Relaxed structures from a DFT study of Ni substituting for Al at the Σ5 (310)[001] symmetric tilt grain boundary in CsCl-type NiAl

They can include metastable forms and reference structures, such as a clean host or a free molecule. Learned potentials proposed many of the starting structures, and made any amorphous part.

A bicrystal and its third vector (Al83Ni85), relaxed in r2SCAN:
168
Lattice="8.5913 0 0 0 9.056 0.0107 0 0.0308 26.1029" pbc="T T T"
Ni 0.001 7.19 1.186
Ni 2.867 7.19 1.186
Ni 5.73 7.189 1.186
Al 1.434 2.705 1.272
Al 4.297 2.706 1.272
Al 7.162 2.706 1.272
Al 1.434 9.052 1.862
Al 4.298 9.052 1.861
Al 7.162 9.052 1.861
Ni 0.003 4.566 2.007
Ni 2.865 4.566 2.007
Ni 5.73 4.567 2.006
Al 1.434 6.335 2.918
Al 4.297 6.333 2.918
Al 7.162 6.333 2.918
Ni 0.002 1.763 2.967
Ni 2.866 1.764 2.967
Ni 5.73 1.762 2.965
Ni 0.001 8.168 3.738
Ni 2.867 8.168 3.738
Ni 5.73 8.167 3.736
Al 4.299 3.616 3.85
Al 7.16 3.616 3.85
Al 1.434 3.616 3.85
Al 1.434 0.885 4.735
Al 4.299 0.886 4.735
Al 7.16 0.886 4.735
Ni 0.003 5.43 4.733
Ni 2.864 5.43 4.733
Ni 5.73 5.433 4.728
Al 1.434 7.261 5.589
Al 4.296 7.258 5.592
Al 7.162 7.258 5.592
Ni 0.002 2.693 5.677
Ni 2.866 2.693 5.677
Ni 5.729 2.69 5.678
Al 1.434 4.523 6.549
Al 4.296 4.52 6.539
Al 7.163 4.52 6.539
Ni 2.872 9.055 6.54
Ni 8.586 9.055 6.54
Ni 5.729 9.051 6.55
Ni 0.009 6.344 7.402
Ni 2.858 6.344 7.402
Ni 5.729 6.347 7.393
Al 1.434 1.787 7.479
Al 4.293 1.787 7.486
Al 7.165 1.787 7.486
Ni 5.729 3.609 8.34
Al 1.434 8.167 8.306
Al 4.31 8.158 8.334
Al 7.148 8.158 8.334
Ni 0.009 3.613 8.351
Ni 2.858 3.613 8.351
Al 4.296 5.427 9.225
Al 7.162 5.427 9.225
Ni 0.014 0.875 9.332
Ni 2.853 0.875 9.332
Ni 5.729 0.887 9.335
Al 1.434 5.443 9.313
Ni 2.874 7.31 10.033
Ni 8.584 7.31 10.033
Ni 5.729 7.258 10.15
Al 1.434 2.697 10.164
Al 4.3 2.713 10.169
Al 7.159 2.713 10.169
Ni 2.885 4.436 11.068
Ni 8.574 4.436 11.068
Ni 5.729 4.526 11.073
Al 4.296 9.05 11.187
Al 7.162 9.05 11.187
Al 1.434 8.937 11.252
Ni 1.433 6.357 11.8
Al 4.159 6.355 11.784
Al 7.3 6.355 11.784
Ni 0.02 1.816 11.892
Ni 2.847 1.816 11.892
Ni 5.729 1.847 11.898
Al 1.434 3.746 13.015
Al 4.295 3.684 13.047
Al 7.163 3.684 13.047
Ni 5.729 8.05 13.012
Ni 2.945 8.137 13.093
Ni 8.514 8.137 13.093
Al 1.433 6.403 14.131
Ni 0.007 1.947 14.236
Ni 2.86 1.947 14.236
Ni 5.729 1.959 14.256
Al 4.311 6.41 14.315
Al 7.147 6.41 14.315
Al 1.433 0.074 14.846
Al 4.31 0.08 14.869
Al 7.148 0.08 14.869
Ni 0.003 4.566 15.03
Ni 2.864 4.566 15.03
Ni 5.729 4.557 15.046
Ni 0.03 7.354 15.944
Ni 2.837 7.354 15.944
Al 1.434 2.805 15.958
Al 4.29 2.799 15.968
Al 7.169 2.799 15.968
Ni 5.729 7.358 16.001
Ni 5.729 0.95 16.769
Ni 0.01 0.954 16.766
Ni 2.857 0.954 16.766
Al 1.434 5.514 16.847
Al 4.292 5.511 16.881
Al 7.167 5.511 16.881
Al 1.434 8.231 17.747
Al 4.284 8.232 17.748
Al 7.174 8.232 17.748
Ni 0.006 3.705 17.774
Ni 2.861 3.705 17.774
Ni 5.729 3.698 17.77
Al 1.434 1.865 18.618
Al 4.295 1.863 18.619
Al 7.163 1.863 18.619
Ni 0.008 6.43 18.696
Ni 2.859 6.43 18.696
Ni 5.729 6.436 18.701
Ni 0.006 0.068 19.549
Ni 2.862 0.068 19.549
Ni 5.729 0.067 19.543
Al 1.434 4.608 19.575
Al 4.298 4.608 19.574
Al 7.161 4.608 19.574
Ni 0.002 2.77 20.426
Ni 2.865 2.77 20.426
Ni 5.729 2.77 20.424
Al 1.434 7.337 20.509
Al 4.296 7.338 20.506
Al 7.163 7.338 20.506
Al 1.434 0.957 21.358
Al 4.298 0.957 21.354
Al 7.161 0.957 21.354
Ni 0.002 5.517 21.387
Ni 2.865 5.517 21.387
Ni 5.729 5.518 21.382
Al 1.434 3.694 22.254
Al 4.298 3.694 22.253
Al 7.161 3.694 22.253
Ni 0.001 8.24 22.362
Ni 2.867 8.24 22.362
Ni 5.73 8.241 22.362
Ni 0 1.836 23.125
Ni 2.868 1.836 23.125
Ni 5.73 1.836 23.126
Al 1.434 6.413 23.196
Al 4.298 6.413 23.196
Al 7.161 6.413 23.196
Ni 0.002 4.641 24.101
Ni 2.866 4.641 24.101
Ni 5.73 4.642 24.099
Al 1.434 0.07 24.24
Al 4.298 0.071 24.241
Al 7.162 0.071 24.241
Al 1.434 2.774 24.824
Al 4.298 2.776 24.825
Al 7.161 2.776 24.825
Ni 0.002 7.271 24.929
Ni 2.866 7.271 24.929
Ni 5.73 7.272 24.93
Ni 0.002 1.04 26.099
Ni 2.866 1.04 26.099
Ni 5.73 1.042 26.099
Al 1.434 5.431 26.105
Al 4.298 5.43 26.104
Al 7.161 5.43 26.104
